Relaxed structures: R-3m KLaTe2(01-12) on Fd-3m Ge(100)

2 cells of KLaTe2(01-12) on 5 of Ge(100), with [2-1-10] along [01-3]; the film is strained by +4.9% and −4.7% in the plane and +0.3% along its normal. The learned potential PET-MAD placed the film on the substrate, for up to three pairs of terminations. DFT then relaxed up to 6 Å on each side of the interface, with the rest of the substrate held and the rest of the film rigid, and the same atoms of each slab alone.

The interface (80 Ge, 10 H, 10 K, 10 La and 20 Te atoms), relaxed in r2SCAN+rVV10:
130
Lattice="4.0008 8.0016 0 -8.0016 4.0008 0 0 0 56" pbc="T T F"
H -2.807 2.016 6.829
H -1.188 2.007 6.834
H -6.807 6.016 6.829
H -5.189 6.008 6.834
H -2.807 6.016 6.829
H -1.188 6.008 6.834
H 1.194 6.016 6.829
H 2.812 6.008 6.834
H -2.807 10.017 6.829
H -1.188 10.009 6.834
Ge -3.996 2.009 7.774
Ge 0.005 2.009 7.774
Ge -3.996 6.01 7.774
Ge 0.005 6.01 7.774
Ge -3.996 10.011 7.774
Ge 0.003 0.008 9.151
Ge -3.997 4.009 9.151
Ge 0.003 4.009 9.151
Ge -3.997 8.01 9.151
Ge 0.003 8.01 9.151
Ge -5.998 4.005 10.56
Ge -1.997 4.005 10.56
Ge 2.004 4.005 10.56
Ge -1.997 8.006 10.56
Ge 2.004 8.006 10.56
Ge -1.999 2.005 11.981
Ge -6 6.005 11.981
Ge -1.999 6.005 11.981
Ge 2.001 6.005 11.981
Ge -2 10.006 11.981
Ge -4.001 2 13.398
Ge 0 2 13.398
Ge -4.001 6.001 13.398
Ge 0 6.001 13.398
Ge -4.001 10.002 13.398
Ge 0 0 14.812
Ge -4.001 4.001 14.812
Ge 0 4.001 14.812
Ge -4.001 8.002 14.812
Ge 0 8.002 14.812
Ge -6.001 4.001 16.227
Ge -2 4.001 16.227
Ge 2 4.001 16.227
Ge -2 8.002 16.227
Ge 2 8.002 16.227
Ge -2 2 17.641
Ge -6.001 6.001 17.641
Ge -2 6.001 17.641
Ge 2 6.001 17.641
Ge -2 10.002 17.641
Ge -4.001 2 19.056
Ge 0 2 19.056
Ge -4.001 6.001 19.056
Ge 0 6.001 19.056
Ge -4.001 10.002 19.056
Ge 0 0 20.47
Ge -4.001 4.001 20.47
Ge 0 4.001 20.47
Ge -4.001 8.002 20.47
Ge 0 8.002 20.47
Ge -6.001 4.001 21.885
Ge -2 4.001 21.885
Ge 2 4.001 21.885
Ge -2 8.002 21.885
Ge 2 8.002 21.885
Ge -2 2 23.299
Ge -6.001 6.001 23.299
Ge -2 6.001 23.299
Ge 2 6.001 23.299
Ge -2 10.002 23.299
Ge 0.001 1.9 24.734
Ge -3.994 2.038 24.679
Ge 0.006 5.916 24.693
Ge -4.01 6.107 24.716
Ge -4.018 10.017 24.751
Ge -4.007 4.09 26.037
Ge 0.038 7.974 25.972
Ge 0.024 3.885 26.114
Ge -4.098 8.081 26.239
Ge 3.921 7.945 26.274
Ge -2.021 3.866 27.441
Ge -1.919 8.041 27.386
Ge -5.943 4.078 27.523
Ge 1.798 7.956 27.68
Ge 1.878 4.059 27.75
Ge -1.45 5.961 28.591
Ge -1.148 10.023 28.642
Ge -2.587 2.028 29.039
Ge -6.194 5.952 29.11
Ge 1.169 6.047 29.261
Te -3.653 5.809 30.219
Te -2.356 9.762 30.942
K -0.379 0.4 31.3
La -1.13 6.952 31.822
K -5.912 7.914 31.813
La -3.581 3.036 31.895
Te -1.037 4.28 33.567
Te 1.043 8.392 33.665
Te -5.576 4.263 34.015
Te -3.373 8.097 34.003
K -0.229 1.53 35.783
La -3.227 5.528 35.78
K 1.771 5.531 35.783
La -1.227 9.529 35.78
Te -3.077 2.958 37.688
Te -5.587 6.705 37.742
Te -1.077 6.958 37.688
Te -3.586 10.706 37.742
La -5.438 4.133 39.646
K -0.44 4.136 39.649
La -3.438 8.134 39.646
K 1.561 8.137 39.649
Te 0.204 1.309 41.608
Te 2.205 5.31 41.608
Te -3.288 5.563 41.553
Te -1.288 9.564 41.553
K -2.651 2.741 43.515
La -5.649 6.739 43.511
K -0.65 6.741 43.515
La -3.648 10.74 43.511
Te -5.331 4.079 45.269
Te -3.33 8.08 45.269
Te 0.058 3.888 45.597
Te 2.058 7.889 45.597
K -2.846 5.339 47.329
K -0.846 9.34 47.329
La 0.543 1.138 47.389
La 2.544 5.139 47.389
Te -5.495 6.653 49.156
Te -3.495 10.654 49.156

The strained slab of R-3m KLaTe2(01-12) alone (10 K, 10 La and 20 Te atoms), relaxed in r2SCAN+rVV10:
40
Lattice="4.0008 8.0016 0 -8.0016 4.0008 0 0 0 33.6" pbc="T T F"
Te -3.507 5.594 7.289
Te -1.506 9.595 7.289
La -3.524 3.102 9.057
K -6.135 6.902 9.079
La -1.523 7.102 9.057
K -4.135 10.902 9.079
Te -1.014 4.347 10.831
Te 0.987 8.347 10.831
Te -5.649 4.159 11.158
Te -3.648 8.16 11.158
K -0.315 1.493 12.928
La -3.313 5.491 12.925
K 1.685 5.494 12.928
La -1.313 9.492 12.925
Te -3.163 2.921 14.833
Te -1.163 6.921 14.833
Te -5.672 6.668 14.887
Te -3.672 10.669 14.887
La -5.524 4.096 16.791
K -0.526 4.099 16.794
La -3.524 8.097 16.791
K 1.475 8.1 16.794
Te -3.374 5.526 18.699
Te -1.373 9.527 18.699
Te 0.118 1.272 18.753
Te 2.119 5.273 18.753
K -2.737 2.704 20.66
La -5.735 6.702 20.657
K -0.736 6.705 20.66
La -3.734 10.703 20.657
Te -5.416 4.042 22.414
Te -3.416 8.043 22.414
Te -0.028 3.851 22.742
Te 1.972 7.852 22.742
La 0.457 1.101 24.535
La 2.458 5.102 24.535
K -2.932 5.302 24.474
K -0.932 9.303 24.474
Te -5.581 6.616 26.301
Te -3.581 10.617 26.301
